Relaxed point defects in ZnAgGaSe3 (C222)

Each is one defect in a periodic cell, named by the atoms that it adds and removes. Nearby atoms may have rearranged, and its site needn't be the most stable one. Unless it was free, the lattice is the bulk crystal's, which may come from another functional.

Zn in place of one Se atom (Ag8Ga8Se23Zn9, charge -1, atomic moments summing to 0.6 μB), relaxed in r2SCAN+rVV10:
48
Lattice="8.3708 -2.8582 -5.9604 8.3708 -2.8582 5.9604 -8.3708 -8.5746 0" pbc="T T T"
Ag 2.871 -8.555 -5.876
Se 1.27 -10.074 -4.516
Se 6.996 -4.191 -4.48
Se 4.338 -7.107 -4.331
Zn 8.37 -5.716 -3.08
Zn 0.083 -8.613 -2.968
Ga 2.847 -5.792 -3.014
Ga 5.643 -2.852 -2.977
Ga 2.61 -11.417 -2.871
Ga 5.76 -8.585 -2.868
Zn 4.189 -10.004 -1.914
Se 4.213 -4.3 -1.67
Se 6.755 -12.716 -1.518
Se -1.368 -10.044 -1.511
Se 1.638 -7.307 -1.503
Se 7.156 -7.119 -1.521
Se -1.233 -4.437 -1.52
Se 9.588 -4.315 -1.521
Zn 8.185 -14.12 -0.082
Zn 0.194 -5.892 -0.088
Ag 2.742 -2.868 -0.128
Zn 8.429 -8.542 0.001
Ag 5.57 -5.748 -0.015
Ag 11.168 -5.699 -0.013
Zn 8.321 -2.899 -0.001
Ag 5.223 -11.073 0.123
Ag -2.878 -8.598 0.074
Ag 3.182 -8.976 0.152
Se -1.276 -7.067 1.433
Se 1.372 -4.393 1.48
Se 1.282 -10.074 1.561
Se 7.096 -9.939 1.56
Se 9.77 -7.231 1.583
Se 6.968 -4.211 1.578
Se 4.029 -1.46 1.625
Se 4.227 -7.145 1.703
Se 12.521 -4.292 1.694
Ga 5.529 -2.78 2.928
Ga 2.703 -11.422 2.997
Ga 5.678 -8.595 3.001
Zn -0.08 -8.536 2.968
Ga 2.739 -5.719 2.988
Zn 8.37 -5.713 2.977
Se 4.18 -10.002 4.296
Se 4.173 -4.269 4.289
Se 1.371 -7.116 4.437
Se 9.608 -4.137 4.445
Ag 5.631 -5.718 5.829

Zn in place of one Ag atom (Ag7Ga8Se24Zn9, charge +1), relaxed in r2SCAN+rVV10:
48
Lattice="8.3708 -2.8582 -5.9604 8.3708 -2.8582 5.9604 -8.3708 -8.5746 0" pbc="T T T"
Se 1.294 -10.025 -4.432
Se 6.992 -4.193 -4.394
Se 4.177 -7.125 -4.338
Ga 2.722 -11.382 -3.032
Ga 5.594 -8.572 -3.029
Zn -0.023 -8.541 -2.951
Ga 2.737 -5.712 -3.001
Zn 8.353 -5.717 -2.996
Ga 5.595 -2.858 -2.933
Se 4.183 -10.008 -1.706
Se -4.113 -7.227 -1.555
Se 7.014 -7.249 -1.575
Se 4.179 -4.317 -1.642
Se 9.732 -4.205 -1.575
Se 1.372 -7.091 -1.534
Se -1.37 -4.299 -1.502
Se -1.392 -10.015 -1.413
Zn 0.009 -5.706 -0.055
Zn 0.06 -11.445 0.035
Ag 5.51 -11.436 0.001
Zn -2.79 -8.573 0.014
Ag 2.857 -8.576 -0.01
Zn 8.364 -8.588 0.004
Ag 13.868 -8.47 -0.022
Ag 5.53 -5.81 -0.001
Ag 11.187 -5.694 -0.002
Zn 16.699 -5.705 0.002
Ag 2.82 -2.88 0.019
Se -1.388 -7.139 1.429
Se 6.998 -9.95 1.539
Se 9.714 -7.202 1.514
Se 1.326 -4.369 1.519
Se 7.02 -4.258 1.482
Se 1.414 -10.071 1.565
Se -4.133 -9.924 1.554
Se 4.188 -7.197 1.728
Se 12.55 -4.288 1.699
Ga 5.675 -2.847 2.914
Ga 2.738 -11.482 3.039
Zn 0.013 -8.596 2.966
Ga 5.674 -8.58 3.031
Ga 2.736 -5.718 2.972
Zn 8.364 -5.718 2.97
Se 4.165 -4.209 4.218
Se -1.371 -10.049 4.41
Se 1.339 -7.094 4.413
Se 9.688 -4.243 4.466
Ag 2.807 -8.587 5.942

Zn in place of one Ga atom (Ag8Ga7Se24Zn9, charge -1), relaxed in r2SCAN+rVV10:
48
Lattice="8.3708 -2.8582 -5.9604 8.3708 -2.8582 5.9604 -8.3708 -8.5746 0" pbc="T T T"
Se 1.323 -10.036 -4.452
Se 7.019 -4.231 -4.445
Se 4.196 -7.164 -4.281
Zn 2.711 -11.422 -2.981
Zn 0.019 -8.587 -3
Ga 2.741 -5.742 -2.984
Ga 5.646 -2.855 -2.991
Ga 5.638 -8.595 -2.936
Zn 8.387 -5.679 -2.95
Se 4.207 -10.001 -1.683
Se 4.19 -4.297 -1.696
Se -1.351 -10.06 -1.532
Se 9.72 -9.939 -1.535
Se 7.033 -7.194 -1.53
Se 1.355 -7.094 -1.516
Se -1.355 -4.343 -1.528
Se 9.703 -4.238 -1.51
Zn 8.376 -14.247 0.006
Ag 5.547 -11.428 -0.012
Ag -2.862 -8.608 0.009
Ag 2.865 -8.603 -0.011
Zn 8.367 -8.572 0.006
Ag 13.893 -8.578 0.003
Ag -5.55 -5.73 -0.001
Zn 0 -5.719 0.008
Ag 5.528 -5.727 -0.003
Ag 11.19 -5.714 -0.012
Ag 2.867 -2.869 0
Zn 8.366 -2.903 -0.02
Se 1.343 -10.069 1.514
Se 7.015 -9.935 1.536
Se 9.732 -7.216 1.535
Se -1.358 -7.087 1.518
Se 1.339 -4.333 1.522
Se 7.027 -4.261 1.535
Se 4.163 -7.135 1.684
Se 12.557 -4.287 1.665
Se 4.182 -1.447 1.68
Ga 5.624 -2.85 2.926
Ga 2.73 -11.434 2.971
Zn -0.003 -8.577 2.969
Ga 5.628 -8.566 2.974
Ga 2.725 -5.688 2.986
Zn 8.388 -5.717 2.992
Se 4.186 -10.005 4.278
Se 4.195 -4.282 4.281
Se -1.358 -10.074 4.408
Se 9.729 -4.224 4.445

Ga in place of one Se atom (Ag8Ga9Se23Zn8, charge +1), relaxed in r2SCAN+rVV10:
48
Lattice="8.3708 -2.8582 -5.9604 8.3708 -2.8582 5.9604 -8.3708 -8.5746 0" pbc="T T T"
Ag 2.886 -8.53 -5.906
Se 6.962 -4.223 -4.513
Se 1.364 -10.075 -4.44
Se 4.294 -7.235 -4.171
Zn -0.021 -8.616 -3.064
Zn 8.373 -5.716 -3.138
Ga 2.832 -5.728 -2.991
Ga 5.639 -2.848 -3.019
Ga 2.533 -11.467 -2.771
Ga 5.841 -8.553 -2.768
Ga 4.182 -10.006 -1.687
Se 4.191 -4.232 -1.668
Se -1.391 -10.029 -1.551
Se 1.425 -7.186 -1.598
Se 7.196 -7.086 -1.495
Se -1.293 -4.408 -1.536
Se 9.547 -4.35 -1.489
Ag 5.561 -5.695 -0.059
Ag 11.181 -5.746 -0.051
Zn 8.307 -14.211 -0.008
Ag 5.584 -11.45 0.039
Ag -2.893 -8.622 0.045
Ag 2.798 -8.565 0.047
Zn 8.482 -8.549 -0.025
Zn 0.067 -5.8 -0.016
Ag -2.852 -2.986 -0.033
Zn 8.262 -2.89 -0.024
Ag 2.848 -2.742 -0.028
Se 1.405 -4.364 1.447
Se 1.339 -10.117 1.472
Se 7.038 -9.892 1.471
Se -1.355 -7.08 1.518
Se 9.773 -7.224 1.565
Se 4.248 -7.146 1.64
Se 12.502 -4.285 1.632
Se 6.97 -4.223 1.567
Se -4.29 -9.918 1.784
Zn 0.031 -8.541 2.904
Ga 2.743 -5.725 2.949
Ga 2.729 -11.421 2.985
Ga 5.648 -8.594 2.987
Zn 8.38 -5.715 2.983
Ga 5.55 -2.849 2.964
Se 4.18 -10.002 4.283
Se 4.189 -4.336 4.295
Se -1.413 -9.976 4.362
Se 1.399 -7.124 4.407
Se 9.668 -4.16 4.434

Ga in place of one Se atom (Ag8Ga9Se23Zn8, charge +3), relaxed in r2SCAN+rVV10:
48
Lattice="8.3708 -2.8582 -5.9604 8.3708 -2.8582 5.9604 -8.3708 -8.5746 0" pbc="T T T"
Se 7.047 -4.213 -4.423
Se 4.167 -7.172 -4.195
Ga 2.176 -9.155 -3.567
Ga 5.805 -8.585 -3.002
Zn 8.405 -5.76 -3.029
Ga 2.718 -5.573 -2.984
Ga 5.594 -2.83 -3.045
Zn -0.373 -8.207 -2.765
Ga 3.143 -11.837 -2.687
Se 4.202 -9.938 -1.691
Se 4.216 -4.258 -1.674
Se -1.22 -10.152 -1.649
Se 9.638 -9.978 -1.505
Se 7.032 -7.16 -1.53
Se 1.35 -7.012 -1.544
Se 9.736 -4.252 -1.549
Ag -2.637 -8.606 -0.199
Ag 11.225 -5.798 -0.056
Ag 5.478 -11.519 0.004
Ag 2.735 -8.593 -0.026
Zn 8.326 -8.575 0.004
Ag 13.9 -8.562 0.025
Ag 5.448 -5.788 -0.009
Zn -0.063 -5.641 0.039
Ag 2.846 -2.89 0.035
Zn 8.41 -2.879 0.043
Se 7.027 -4.318 1.439
Se 1.341 -10.077 1.534
Se -4.055 -10 1.535
Se 6.857 -9.888 1.477
Se 9.693 -7.209 1.47
Se -1.329 -7.136 1.485
Se 1.361 -4.361 1.52
Se 4.084 -7.171 1.664
Se 12.473 -4.305 1.658
Zn 8.33 -5.78 2.939
Ga 5.644 -2.968 2.861
Ga 2.674 -11.461 2.987
Zn 0.007 -8.612 2.964
Ga 5.49 -8.555 3.01
Ga 2.681 -5.755 3
Se 4.194 -4.329 4.233
Se -1.459 -10.066 4.344
Se 4.109 -10.062 4.346
Se 6.954 -7.224 4.418
Se 9.713 -4.338 4.408
Zn 7.997 -3.203 5.567
Ag 2.926 -8.41 5.884

Ga in place of one Se atom (Ag8Ga9Se23Zn8, charge -1), relaxed in r2SCAN+rVV10:
48
Lattice="8.3708 -2.8582 -5.9604 8.3708 -2.8582 5.9604 -8.3708 -8.5746 0" pbc="T T T"
Ag 2.858 -8.549 -5.902
Se 1.262 -10.056 -4.546
Se 7.009 -4.195 -4.453
Se 4.33 -7.055 -4.421
Ga 2.698 -11.385 -3.026
Ga 5.665 -8.618 -3.028
Ga 2.839 -5.798 -3.038
Zn 8.371 -5.719 -3.011
Ga 5.638 -2.879 -2.951
Zn 0.1 -8.613 -2.949
Ga 4.182 -10.002 -1.788
Se 4.21 -4.343 -1.659
Se 7.087 -7.195 -1.575
Se 9.656 -4.245 -1.57
Se 6.706 -12.683 -1.506
Se -1.349 -10.061 -1.518
Se 9.727 -9.953 -1.518
Se 1.686 -7.332 -1.496
Se -1.193 -4.459 -1.512
Ag 2.679 -2.915 -0.179
Zn 8.139 -14.107 -0.078
Zn 0.241 -5.906 -0.071
Ag -2.86 -8.609 0.048
Zn 8.392 -8.544 0
Ag 5.595 -5.796 -0.013
Ag 11.145 -5.653 -0.005
Zn 8.351 -2.899 -0.005
Ag 5.157 -11.04 0.224
Ag 3.238 -8.995 0.259
Se -1.267 -7.09 1.408
Se 1.367 -4.39 1.51
Se 4.039 -1.511 1.543
Se 1.257 -10.059 1.597
Se 7.116 -9.955 1.594
Se 9.759 -7.225 1.564
Se 6.974 -4.215 1.561
Se 12.512 -4.317 1.747
Se 4.237 -7.115 1.756
Ga 5.537 -2.774 2.917
Ga 2.69 -11.417 3.016
Ga 5.689 -8.599 3.016
Zn -0.091 -8.528 3
Ga 2.744 -5.694 3.022
Zn 8.366 -5.714 2.972
Se 4.183 -10.003 4.305
Se 4.176 -4.228 4.306
Se 9.572 -4.124 4.452
Ag 5.702 -5.674 5.773

Ga in place of one Se atom (Ag8Ga9Se23Zn8, charge -3), loosely relaxed in r2SCAN+rVV10:
48
Lattice="8.3708 -2.8582 -5.9604 8.3708 -2.8582 5.9604 -8.3708 -8.5746 0" pbc="T T T"
Ag 2.918 -8.445 -5.796
Ga 1.232 -9.873 -4.712
Se 6.925 -4.235 -4.415
Se 4.309 -7.084 -4.134
Ga 2.492 -11.153 -3.132
Zn 0.276 -8.636 -2.944
Ga 2.746 -5.733 -2.874
Zn 8.294 -5.618 -2.909
Ga 5.664 -2.824 -2.921
Ga 5.64 -8.654 -2.847
Se 4.236 -10.107 -1.595
Se 4.187 -4.256 -1.607
Se -1.349 -10.033 -1.451
Se 7.069 -7.257 -1.474
Se 9.703 -4.237 -1.476
Se 1.357 -7.02 -1.369
Ag 5.68 -11.548 0.027
Ag -2.954 -8.664 0.035
Zn 8.39 -8.708 0.025
Zn -8.318 -8.565 -0.018
Ag 2.885 -8.637 -0.011
Ag 5.454 -5.862 -0.021
Ag 11.207 -5.685 0.045
Zn 8.319 -2.943 0.014
Ag 2.837 -2.771 0.011
Zn -0.063 -5.648 0.084
Se 1.32 -10.099 1.528
Se 9.769 -7.307 1.517
Se -1.395 -7.107 1.542
Se 6.978 -4.358 1.493
Se 1.244 -4.205 1.53
Se 7.081 -10.011 1.582
Se 4.183 -12.836 1.736
Se 4.092 -7.152 1.739
Se 4.087 -1.415 1.77
Ga 5.577 -8.689 2.92
Zn 8.35 -5.833 2.911
Ga 5.547 -2.919 2.864
Ga 2.677 -11.447 3.043
Zn -0.054 -8.638 2.988
Ga 2.607 -5.67 2.954
Se -1.407 -10.206 4.326
Se 4.122 -4.306 4.29
Se 4.083 -9.97 4.367
Se 6.979 -7.266 4.391
Se 1.37 -7.165 4.419
Se 9.632 -4.336 4.354
Ag 5.525 -5.772 5.888

Ga in place of one Se atom (Ag8Ga9Se23Zn8, charge +2, atomic moments summing to 0.7 μB), relaxed in r2SCAN+rVV10:
48
Lattice="8.3708 -2.8582 -5.9604 8.3708 -2.8582 5.9604 -8.3708 -8.5746 0" pbc="T T T"
Ag 5.388 -5.82 -5.784
Se 7.016 -4.225 -4.433
Se 4.039 -7.311 -4.116
Ga 1.863 -9.381 -4.001
Ga 2.939 -11.47 -3.033
Zn 8.433 -5.67 -2.96
Ga 5.63 -2.792 -3.014
Ga 5.738 -8.637 -2.882
Zn -0.127 -8.225 -2.94
Ga 2.685 -5.616 -2.919
Se -1.207 -10.048 -1.668
Se 4.318 -4.348 -1.698
Se 4.361 -10.121 -1.578
Se 9.828 -4.183 -1.584
Se 9.594 -9.929 -1.516
Se 7.006 -7.104 -1.528
Se 1.328 -6.963 -1.429
Ag 2.827 -8.652 -0.182
Ag -2.693 -8.709 -0.055
Ag 11.227 -5.808 -0.114
Ag 2.887 -3.017 -0.051
Zn 0.06 -11.45 -0.043
Zn 8.303 -8.495 0.012
Ag 5.462 -5.805 0.148
Zn -0.091 -5.616 0.075
Ag 5.626 -11.603 0.168
Se 1.358 -10.045 1.492
Se 6.884 -9.811 1.517
Se 9.719 -7.189 1.505
Se -1.375 -7.1 1.509
Se 7.056 -4.257 1.468
Se 1.335 -4.308 1.55
Se 4.233 -1.514 1.566
Se 4.009 -7.222 1.692
Se 12.442 -4.346 1.673
Zn -0.004 -8.599 2.921
Ga 5.629 -2.929 2.894
Ga 2.682 -11.42 2.962
Ga 5.509 -8.515 3.048
Ga 2.67 -5.71 2.996
Zn 8.345 -5.745 2.954
Se 4.245 -4.381 4.262
Se -1.407 -10.07 4.362
Se 4.174 -10.101 4.36
Se 9.766 -4.321 4.423
Se 6.938 -7.15 4.458
Zn 8.02 -3.228 5.576
Ag 2.98 -8.34 5.742

Ga in place of one Se atom (Ag8Ga9Se23Zn8, charge -2, atomic moments summing to 0.6 μB), relaxed in r2SCAN+rVV10:
48
Lattice="8.3708 -2.8582 -5.9604 8.3708 -2.8582 5.9604 -8.3708 -8.5746 0" pbc="T T T"
Ag 5.554 -5.78 -5.518
Se 7.154 -4.055 -4.452
Se 3.928 -7.407 -4.347
Ga 1.147 -9.963 -4.247
Ga 2.629 -11.359 -3.002
Ga 5.545 -8.606 -2.953
Ga 2.696 -5.79 -3.003
Ga 5.697 -2.833 -2.974
Zn 8.323 -5.58 -2.913
Zn 0.005 -8.514 -2.823
Se 4.233 -4.369 -1.765
Se 4.338 -10.163 -1.594
Se 6.952 -7.181 -1.56
Se 9.696 -9.924 -1.531
Se -1.478 -10.026 -1.371
Se 1.335 -6.976 -1.373
Se 9.735 -4.281 -1.382
Ag 2.87 -8.683 -0.145
Ag 2.89 -2.942 -0.093
Zn 8.303 -8.574 -0.021
Ag 11.27 -5.871 -0.049
Zn 8.33 -2.885 0.007
Ag 5.767 -11.513 0.141
Ag 5.435 -5.784 0.061
Zn -0.048 -5.58 0.065
Ag -3.025 -8.62 0.223
Se 1.345 -10.056 1.506
Se 9.698 -7.239 1.524
Se -1.392 -7.043 1.506
Se 7.001 -4.302 1.515
Se 7.027 -9.839 1.633
Se 12.574 -4.352 1.617
Se 1.296 -4.209 1.575
Se 4.016 -7.17 1.692
Se 4.06 -1.585 1.789
Ga 2.771 -11.469 2.892
Zn -0.029 -8.539 2.939
Ga 5.576 -8.489 2.986
Zn 8.343 -5.762 2.973
Ga 2.677 -5.631 3.001
Ga 5.621 -2.93 2.968
Se 4.235 -10.082 4.243
Se -1.348 -10.086 4.325
Se 4.318 -4.453 4.346
Se 9.776 -4.288 4.325
Se 6.927 -7.112 4.497
Zn 0.423 -11.094 5.709
Ag 2.421 -9.06 5.747

Ga in place of one Ag atom (Ag7Ga9Se24Zn8, charge +2), loosely relaxed in r2SCAN+rVV10:
48
Lattice="8.3708 -2.8582 -5.9604 8.3708 -2.8582 5.9604 -8.3708 -8.5746 0" pbc="T T T"
Se 1.268 -10.009 -4.438
Se 4.179 -7.108 -4.361
Se 6.987 -4.187 -4.382
Ga 2.693 -11.344 -3.039
Zn -0.005 -8.501 -2.958
Ga 5.561 -8.547 -3.028
Ga 2.733 -5.709 -3.011
Zn 8.348 -5.715 -2.995
Ga 5.559 -2.887 -2.936
Se 4.19 -10.02 -1.719
Se 7.018 -7.262 -1.588
Se 4.175 -4.338 -1.626
Se 9.732 -4.19 -1.588
Se -4.109 -7.229 -1.521
Se 1.385 -7.089 -1.529
Se -1.365 -4.272 -1.482
Se -1.387 -10.01 -1.383
Zn 0.043 -5.677 -0.075
Ag 5.504 -11.438 0.008
Ga -2.781 -8.574 0.003
Ag 2.876 -8.578 -0.024
Zn 8.366 -8.601 -0.004
Ag 13.851 -8.418 -0.038
Ag 5.522 -5.854 -0.001
Ag 11.172 -5.674 0.007
Zn 16.674 -5.696 0.003
Ag 2.81 -2.895 0.015
Zn 0.103 -11.461 0.077
Se -1.387 -7.156 1.399
Se 6.99 -9.951 1.541
Se -4.122 -9.916 1.515
Se 9.711 -7.206 1.503
Se 1.327 -4.369 1.53
Se 7.028 -4.282 1.462
Se 1.451 -10.07 1.58
Se 4.182 -12.859 1.711
Se 4.183 -7.222 1.749
Ga 5.714 -2.88 2.91
Zn 0.031 -8.641 2.984
Ga 5.72 -8.548 3.034
Ga 2.741 -5.72 2.974
Zn 8.376 -5.726 2.964
Ga 2.715 -11.528 3.055
Se 4.144 -4.17 4.201
Se -1.388 -10.048 4.407
Se 1.336 -7.104 4.401
Se 9.668 -4.252 4.489
Ag 2.788 -8.579 5.953

Ga in place of one Zn atom (Ag8Ga9Se24Zn7, charge +1), relaxed in r2SCAN+rVV10:
48
Lattice="8.3708 -2.8582 -5.9604 8.3708 -2.8582 5.9604 -8.3708 -8.5746 0" pbc="T T T"
Ga 0.01 -11.433 -5.95
Se 1.363 -10.062 -4.464
Se 7.016 -4.227 -4.468
Se 4.187 -7.145 -4.281
Ga 2.758 -11.476 -2.976
Ga 5.648 -8.571 -2.984
Zn -0.032 -8.542 -2.983
Ga 2.731 -5.717 -2.985
Zn 8.408 -5.741 -2.979
Ga 5.621 -2.813 -2.982
Se 4.172 -10.003 -1.695
Se 4.204 -4.283 -1.698
Se -1.339 -10.06 -1.539
Se 9.724 -9.93 -1.514
Se 7.011 -7.178 -1.535
Se 1.363 -7.107 -1.535
Se -1.345 -4.358 -1.52
Se 9.716 -4.228 -1.534
Zn 0.002 -11.432 -0.003
Ag 5.498 -11.416 0.009
Ag -2.821 -8.576 -0.008
Ag 2.841 -8.586 0.008
Zn 8.366 -8.546 -0.003
Ag -5.515 -5.694 -0.015
Zn 0.009 -5.74 -0.002
Ag 5.523 -5.709 0.008
Ag 11.192 -5.722 -0.007
Ag 2.886 -2.887 0.022
Se 1.335 -10.052 1.538
Se 7.012 -9.934 1.506
Se 9.72 -7.194 1.534
Se -1.347 -7.098 1.534
Se 1.36 -4.356 1.512
Se 7.038 -4.241 1.535
Se -4.142 -10.011 1.682
Se 4.184 -7.146 1.676
Se 12.517 -4.278 1.675
Ga 2.745 -11.381 2.978
Ga 5.641 -8.567 2.973
Zn 0.031 -8.542 2.988
Ga 2.737 -5.721 2.977
Zn 8.352 -5.739 2.988
Ga 5.636 -2.911 2.98
Se 4.2 -9.997 4.294
Se 4.178 -4.293 4.297
Se -1.351 -10.071 4.479
Se 9.736 -4.222 4.484
Ag 5.525 -5.746 5.944

Ga in place of one Zn atom (Ag8Ga9Se24Zn7, charge -1), relaxed in r2SCAN+rVV10:
48
Lattice="8.3708 -2.8582 -5.9604 8.3708 -2.8582 5.9604 -8.3708 -8.5746 0" pbc="T T T"
Ag 5.439 -5.731 -5.893
Zn 8.35 -2.931 -5.904
Se 1.347 -10.085 -4.428
Se 7.071 -4.372 -4.388
Se 3.977 -7.066 -4.262
Ga 2.74 -11.433 -2.963
Zn 0.009 -8.577 -2.989
Ga 5.514 -8.438 -3.017
Zn 8.424 -5.837 -2.97
Ga 2.635 -5.607 -2.942
Ga 5.736 -2.963 -2.946
Se 4.139 -9.93 -1.687
Se 4.179 -4.277 -1.631
Se 9.784 -4.347 -1.571
Se -1.251 -10.133 -1.51
Se 6.982 -7.202 -1.516
Se 1.255 -7.017 -1.511
Se 9.736 -9.855 -1.423
Ag 5.53 -11.348 -0.071
Ag -2.767 -8.681 -0.03
Ag 2.771 -8.453 -0.017
Zn 8.378 -8.508 0.047
Ag 5.493 -5.761 0.038
Zn -0.083 -5.575 -0.029
Zn 8.453 -3.005 -0.037
Ag 11.308 -5.7 0.082
Ag 2.867 -2.799 0.051
Se 1.663 -10.391 1.306
Se -1.637 -6.777 1.331
Se 7.026 -9.929 1.533
Se 1.406 -4.389 1.508
Se 6.961 -4.188 1.51
Se 9.667 -7.076 1.558
Se 4.395 -12.927 1.701
Se -4.137 -9.971 1.719
Se 4.151 -7.17 1.727
Ga -0.003 -8.602 2.684
Ga 2.849 -11.575 2.952
Ga 5.635 -8.586 3.004
Ga 2.723 -5.731 3.047
Zn 8.314 -5.607 2.977
Ga 5.64 -2.853 3.048
Se 4.21 -10.068 4.28
Se 4.177 -4.289 4.289
Se 6.961 -7.093 4.387
Se 9.74 -4.231 4.447
Se -1.388 -10.163 4.556
Ag 2.826 -8.643 5.901
